Relaxed surfaces of ZnMg2As3Rb3 (Pmmn)

Miller indices refer to the conventional cell with roughly a = 13.3 Å, b = 4.5 Å, c = 7.9 Å. A slab's termination, or an adsorbate's site, needn't be the most stable one. Unless it was free, the lattice is the bulk crystal's, which may come from another functional.

A (001) slab (12 As, 8 Mg, 12 Rb and 4 Zn atoms), relaxed in r2SCAN+rVV10:
36
Lattice="4.4261 0 0 0 13.266 0 0 0 29.4665" pbc="T T F"
Rb 2.213 0 7.692
Rb 2.213 4.428 7.716
Rb 2.213 8.838 7.716
As 0 2.165 9.168
As 0 6.633 9.166
As 0 11.101 9.168
Zn 0 0 10.623
Mg 2.213 2.178 10.64
Mg 2.213 11.088 10.64
Mg 0 4.446 10.65
Zn 2.213 6.633 10.671
Mg 0 8.82 10.65
As 2.213 0 12.135
As 2.213 4.461 12.127
As 2.213 8.805 12.127
Rb 0 2.197 13.564
Rb 0 6.633 13.562
Rb 0 11.069 13.564
Rb 2.213 0 15.905
Rb 2.213 4.436 15.902
Rb 2.213 8.83 15.902
As 0 2.172 17.34
As 0 6.633 17.331
As 0 11.094 17.34
Zn 0 0 18.795
Mg 2.213 2.187 18.816
Mg 0 4.455 18.827
Zn 2.213 6.633 18.843
Mg 0 8.811 18.827
Mg 2.213 11.079 18.816
As 2.213 0 20.3
As 2.213 4.468 20.298
As 2.213 8.798 20.298
Rb 0 2.205 21.75
Rb 0 6.633 21.774
Rb 0 11.061 21.75

A (100) slab (6 As, 4 Mg, 6 Rb and 2 Zn atoms), relaxed in r2SCAN+rVV10 with the first 6 atoms held:
18
Lattice="4.4261 0 0 0 7.8837 0 0 0 26.9911" pbc="T T F"
Rb 0 2.838 12.384
As 0 6.423 12.408
Mg 2.213 7.877 12.39
As 2.213 1.452 14.583
Rb 2.213 5.042 14.583
Zn 0 7.863 14.583
Rb 0 2.554 7.411
As 0 6.433 7.795
Zn 2.213 7.504 8.188
As 2.213 1.449 10.009
Rb 2.213 4.886 10.103
Mg 0 7.847 10.075
Rb 0 2.961 16.747
Mg 2.213 0.036 16.854
As 0 6.447 16.909
Mg 0 0.391 18.946
As 2.213 1.567 19.078
Rb 2.213 5.05 19.409

A (100) slab (6 As, 4 Mg, 6 Rb and 2 Zn atoms), relaxed in r2SCAN+rVV10:
18
Lattice="4.4261 0 0 0 7.8837 0 0 0 26.9304" pbc="T T F"
Rb 2.213 5.202 7.562
As 2.213 1.676 7.96
Mg 0 0.5 8.07
As 0 6.552 9.953
Zn 2.213 0.197 10.072
Rb 0 3.047 10.237
Rb 2.213 5.113 12.234
Mg 0 0.045 12.289
As 2.213 1.484 12.378
As 0 6.4 14.552
Mg 2.213 7.838 14.642
Rb 0 2.77 14.696
Rb 2.213 4.837 16.693
Zn 0 7.687 16.858
As 2.213 1.332 16.978
Mg 2.213 7.384 18.861
As 0 6.208 18.971
Rb 0 2.682 19.369

A (001) slab (18 As, 12 Mg, 18 Rb and 6 Zn atoms), relaxed in r2SCAN+rVV10 with the first 18 atoms held:
54
Lattice="4.4261 0 0 0 13.266 0 0 0 37.3502" pbc="T T F"
Rb 2.213 0 15.834
Rb 2.213 4.434 15.837
Rb 2.213 8.832 15.837
As 0 2.175 17.214
As 0 6.633 17.223
As 0 11.091 17.214
Zn 0 0 18.654
Mg 2.213 2.193 18.669
Mg 0 4.44 18.681
Zn 2.213 6.633 18.696
Mg 0 8.826 18.681
Mg 2.213 11.073 18.669
As 2.213 0 20.127
As 2.213 4.458 20.136
As 2.213 8.808 20.136
Rb 0 2.199 21.513
Rb 0 6.633 21.516
Rb 0 11.067 21.513
Rb 2.213 0 7.602
Rb 2.213 4.427 7.623
Rb 2.213 8.839 7.623
As 0 2.166 9.08
As 0 6.633 9.078
As 0 11.1 9.08
Zn 0 0 10.534
Mg 2.213 2.18 10.552
Mg 0 4.446 10.563
Zn 2.213 6.633 10.58
Mg 0 8.82 10.563
Mg 2.213 11.086 10.552
As 2.213 0 12.047
As 2.213 4.462 12.042
As 2.213 8.804 12.042
Rb 0 2.199 13.473
Rb 0 6.633 13.474
Rb 0 11.067 13.473
Rb 2.213 0 23.876
Rb 2.213 4.434 23.877
Rb 2.213 8.832 23.877
As 0 2.171 25.308
As 0 6.633 25.303
As 0 11.095 25.308
Zn 0 0 26.77
Mg 2.213 2.187 26.787
Mg 0 4.453 26.798
Zn 2.213 6.633 26.816
Mg 0 8.813 26.798
Mg 2.213 11.079 26.787
As 2.213 0 28.272
As 2.213 4.467 28.271
As 2.213 8.799 28.271
Rb 0 2.206 29.727
Rb 0 6.633 29.749
Rb 0 11.06 29.727
